Relaxed point defects in SbONa3 (P1)

Each is one defect in a periodic cell, named by the atoms that it adds and removes. Nearby atoms may have rearranged, and its site needn't be the most stable one. Unless it was free, the lattice is the bulk crystal's, which may come from another functional.

One interstitial H atom (HNa36O12Sb12, charge +1), loosely relaxed in r2SCAN:
61
Lattice="5.7116 -7.7034 -0.1427 -8.1573 -3.7302 -7.4863 8.8321 4.0267 -7.7554" pbc="T T T"
O 1.435 -0.869 -14.46
O 4.671 -7.181 -14.105
Na 2.889 -7.781 -12.821
Na 5.98 -5.608 -12.768
Na 2.85 -0.003 -12.792
Na 0.095 -0.953 -12.539
Sb 3.931 -3.259 -12.302
Na 1.21 -3.168 -10.684
Na 6.649 -3.174 -10.55
Na 3.772 -5.591 -10.278
Na 9.516 -5.603 -10.265
Na -1.902 -5.602 -10.177
Sb 6.737 0.418 -9.986
Sb 1.11 -7.333 -9.897
Sb 1.059 0.474 -9.883
Na 9.569 -1.17 -9.755
Na 3.874 -1.209 -9.702
Na -1.727 -1.296 -9.636
Sb 14.219 -3.48 -7.994
Sb 8.543 -3.493 -7.908
Sb 2.863 -3.517 -7.829
Sb -2.81 -3.536 -7.696
Na 0.338 -5.497 -7.468
Na 6.062 -5.524 -7.494
Na 6.026 2.169 -7.457
O 9.447 -1.853 -7.368
Na -5.317 -5.566 -7.308
O 3.775 -1.88 -7.284
O -1.853 -9.599 -7.182
Na 0.374 -9.225 -7.17
Na 3.44 -7.243 -7.199
O -1.859 -1.91 -7.179
Na 11.666 -1.484 -7.238
Na -2.457 -7.27 -7.051
Na 0.371 -1.477 -7.1
Na 6.001 -1.48 -7.14
Na 8.963 0.492 -7.073
O 9.629 -4.859 -7.04
Na 3.289 0.475 -7.012
O 3.944 -4.88 -6.943
O -1.742 -4.906 -6.8
O 1.471 -3.486 -6.452
O 7.15 -3.468 -6.538
O -4.186 -3.446 -6.306
Na -0.323 -3.951 -5.169
Na 5.368 -4.047 -5.243
Na 8.498 -1.872 -5.174
Na 8.282 -4.949 -5.116
Na 2.837 -1.888 -5.08
Na 2.607 -4.934 -5.04
Na -2.762 -1.907 -4.975
H 2.45 -7.321 -4.911
Na -3.084 -4.961 -4.896
Sb 6.416 -7.303 -4.763
Sb 6.399 0.437 -4.705
Sb 0.683 -7.279 -4.641
Na 3.682 0.57 -3.086
Na 3.837 -7.023 -3.019
Na 0.606 -1.874 -2.55
Sb 3.57 -3.636 -2.329
Na 6.483 -5.259 -2.175

One interstitial H atom (HNa36O12Sb12, charge -1), loosely relaxed in r2SCAN:
61
Lattice="5.7116 -7.7034 -0.1427 -8.1573 -3.7302 -7.4863 8.8321 4.0267 -7.7554" pbc="T T T"
O 1.478 -0.83 -14.429
O 4.728 -7.146 -14.005
Na 6.06 -5.526 -12.783
Na 2.894 0.111 -12.794
Na 2.888 -7.846 -12.737
Na 0.144 -0.947 -12.518
Sb 3.962 -3.23 -12.315
Na 6.916 -3.057 -10.771
Na 1.241 -3.207 -10.699
Na 9.572 -5.337 -10.319
Na -1.816 -5.573 -10.159
Na 3.901 -5.533 -10.227
Sb 1.114 -7.223 -9.961
Sb 6.753 0.457 -10.044
Sb 1.114 0.447 -9.851
Na 9.806 -1.404 -9.832
Na 3.928 -1.139 -9.799
Na -1.754 -1.246 -9.674
H 10.867 -3.5 -9.062
Sb 14.203 -3.492 -7.971
Sb 8.643 -3.486 -7.905
Sb -2.809 -3.507 -7.785
Sb 2.89 -3.424 -7.843
Na 5.915 2.45 -7.61
Na 0.406 -5.464 -7.454
Na 6.095 -5.491 -7.411
Na 6.192 -1.334 -7.372
O -1.878 -9.574 -7.279
Na 0.359 -9.191 -7.275
Na -5.285 -5.549 -7.272
O -1.921 -1.834 -7.313
O 9.384 -1.763 -7.339
Na 11.633 -1.576 -7.284
Na 3.277 -7.2 -7.221
Na 8.966 0.532 -7.153
O 3.941 -4.865 -7.066
O 3.914 -1.921 -7.111
Na 0.289 -1.456 -7.116
Na -2.238 -7.217 -6.93
O -1.696 -4.814 -6.865
O 9.564 -4.85 -6.843
Na 3.468 0.502 -6.84
O 7.143 -3.391 -6.606
O 1.489 -3.45 -6.475
O -4.187 -3.444 -6.399
Na 5.194 -3.346 -5.565
Na 8.498 -1.864 -5.22
Na 8.083 -4.867 -5.062
Na -0.219 -4.112 -5.102
Na 2.577 -1.909 -5.074
Na -2.827 -1.832 -5.112
Na 2.845 -5.095 -5.03
Na -3.032 -4.902 -4.958
Sb 0.674 -7.279 -4.844
Sb 6.415 0.459 -4.753
Sb 6.279 -7.287 -4.722
Na 3.644 0.377 -3.137
Na 3.523 -7.487 -2.961
Na 0.604 -1.88 -2.506
Sb 3.558 -3.386 -2.397
Na 6.231 -5.217 -2.24

One interstitial H atom (HNa36O12Sb12, atomic moments summing to 0.4 μB), loosely relaxed in r2SCAN:
61
Lattice="5.7116 -7.7034 -0.1427 -8.1573 -3.7302 -7.4863 8.8321 4.0267 -7.7554" pbc="T T T"
O 1.435 -0.867 -14.496
O 4.672 -7.164 -14.093
Na 2.915 -7.769 -12.788
Na 6.039 -5.537 -12.774
Na 2.849 0.001 -12.809
Na 0.125 -0.948 -12.554
Sb 3.841 -3.246 -12.31
Na 1.163 -3.173 -10.641
Na 6.618 -3.168 -10.594
Na 3.774 -5.588 -10.271
Na 9.42 -5.563 -10.329
Na -1.899 -5.61 -10.158
Sb 6.692 0.476 -9.994
Sb 1.121 -7.302 -9.894
Sb 1.03 0.441 -9.862
Na 9.513 -1.212 -9.816
Na 3.856 -1.193 -9.693
Na -1.726 -1.269 -9.618
Sb 14.2 -3.475 -8
Sb 8.539 -3.507 -7.874
Sb 2.876 -3.535 -7.808
Sb -2.833 -3.502 -7.704
Na 6.077 -5.535 -7.482
Na 6.02 2.189 -7.453
Na 0.337 -5.537 -7.435
O 9.429 -1.844 -7.394
Na -5.308 -5.569 -7.327
O 3.778 -1.887 -7.279
Na 11.661 -1.482 -7.268
O -1.854 -9.603 -7.228
O -1.852 -1.901 -7.192
Na 0.362 -9.197 -7.127
Na 3.47 -7.243 -7.116
Na 0.38 -1.489 -7.066
Na 6.005 -1.483 -7.138
Na 8.985 0.499 -7.087
Na -2.356 -7.26 -6.971
O 9.645 -4.841 -6.987
O -1.761 -4.888 -6.858
O 3.964 -4.886 -6.925
Na 3.337 0.475 -6.934
O 7.14 -3.465 -6.506
O 1.472 -3.517 -6.44
O -4.194 -3.436 -6.299
Na 5.353 -4.087 -5.222
Na -0.358 -3.972 -5.179
Na 8.527 -1.857 -5.177
Na 2.54 -5.09 -5.052
Na 8.305 -4.912 -5.078
Na 2.855 -1.942 -5.069
H 2.767 -7.316 -5.035
Na -2.859 -1.81 -4.994
Na -3.06 -4.989 -4.905
Sb 0.372 -7.255 -4.658
Sb 6.569 -7.295 -4.735
Sb 6.417 0.444 -4.705
Na 3.845 -7.114 -3.145
Na 3.716 0.571 -3.093
Na 0.618 -1.878 -2.543
Sb 3.565 -3.687 -2.351
Na 6.483 -5.25 -2.164
